Relaxed structures: P63mc InN(11-20) on F-43m SiGe(110)

2 cells of InN(11-20) on 3 of SiGe(110), with [0001] along [001]; the film is strained by −3.4% and −4.3% in the plane and +4.1% along its normal. The learned potential PET-MAD placed the film on the substrate, for up to three pairs of terminations. DFT then relaxed up to 6 Å on each side of the interface, with the rest of the substrate held and the rest of the film rigid, and the same atoms of each slab alone.

The strained slab of P63mc InN(11-20) alone (52 In and 52 N atoms), relaxed in r2SCAN+rVV10:
104
Lattice="0 5.5305 0 -11.7319 0 0 0 0 35.84" pbc="T T F"
N -9.486 1.091 6.806
N -3.62 1.09 6.806
N -7.303 3.856 6.806
N -1.438 3.856 6.806
In -7.537 0.37 7.019
In -1.671 0.37 7.019
In -9.253 3.135 7.018
In -3.387 3.135 7.018
In -10.329 0.505 8.682
In -4.463 0.505 8.682
N -6.494 1.131 8.717
N -0.628 1.131 8.717
In -6.46 3.27 8.682
In -0.594 3.27 8.682
N -10.295 3.897 8.717
N -4.429 3.897 8.716
N -9.434 1.123 10.549
N -3.568 1.123 10.549
N -7.354 3.888 10.549
N -1.488 3.888 10.549
In -7.392 0.5 10.564
In -1.526 0.5 10.564
In -9.396 3.265 10.564
In -3.53 3.265 10.563
In -10.319 0.506 12.394
In -4.453 0.506 12.394
N -6.489 1.131 12.393
N -0.623 1.131 12.393
In -6.471 3.272 12.393
In -0.605 3.272 12.393
N -10.296 3.897 12.393
N -4.43 3.897 12.393
In -7.386 0.506 14.236
In -1.52 0.506 14.236
N -9.422 1.131 14.236
N -3.556 1.131 14.236
In -9.403 3.272 14.236
In -3.538 3.272 14.236
N -7.363 3.897 14.235
N -1.497 3.897 14.235
In -10.319 0.506 16.078
In -4.453 0.506 16.078
N -6.489 1.131 16.078
N -0.623 1.131 16.078
In -6.471 3.272 16.078
In -0.605 3.272 16.078
N -10.296 3.897 16.078
N -4.43 3.897 16.078
In -7.386 0.506 17.92
In -1.52 0.506 17.92
N -9.422 1.131 17.92
N -3.556 1.131 17.92
In -9.403 3.272 17.92
In -3.538 3.272 17.92
N -7.363 3.897 17.92
N -1.497 3.897 17.92
In -10.319 0.506 19.762
In -4.453 0.506 19.762
N -6.489 1.131 19.762
N -0.623 1.131 19.762
In -6.471 3.272 19.762
In -0.605 3.272 19.762
N -10.296 3.897 19.762
N -4.43 3.897 19.762
In -7.386 0.506 21.605
In -1.52 0.506 21.605
N -9.422 1.131 21.604
N -3.556 1.131 21.604
In -9.403 3.272 21.604
In -3.538 3.272 21.604
N -7.363 3.897 21.604
N -1.497 3.897 21.604
In -10.319 0.506 23.447
In -4.453 0.506 23.447
N -6.489 1.131 23.446
N -0.623 1.131 23.446
In -6.471 3.272 23.447
In -0.605 3.272 23.447
N -10.296 3.897 23.446
N -4.43 3.897 23.446
In -7.395 0.498 25.267
In -1.529 0.498 25.267
N -9.434 1.123 25.294
N -3.568 1.123 25.294
In -9.393 3.264 25.268
In -3.527 3.264 25.268
N -7.354 3.889 25.295
N -1.488 3.889 25.295
N -6.499 1.134 27.116
N -0.633 1.134 27.116
N -10.291 3.9 27.116
N -4.425 3.9 27.116
In -10.337 0.507 27.157
In -4.471 0.507 27.157
In -6.453 3.272 27.158
In -0.587 3.272 27.158
In -7.561 0.362 28.788
In -1.696 0.362 28.788
In -9.228 3.126 28.787
In -3.362 3.126 28.787
N -9.495 1.098 29.034
N -3.629 1.098 29.034
N -7.294 3.864 29.035
N -1.428 3.864 29.035
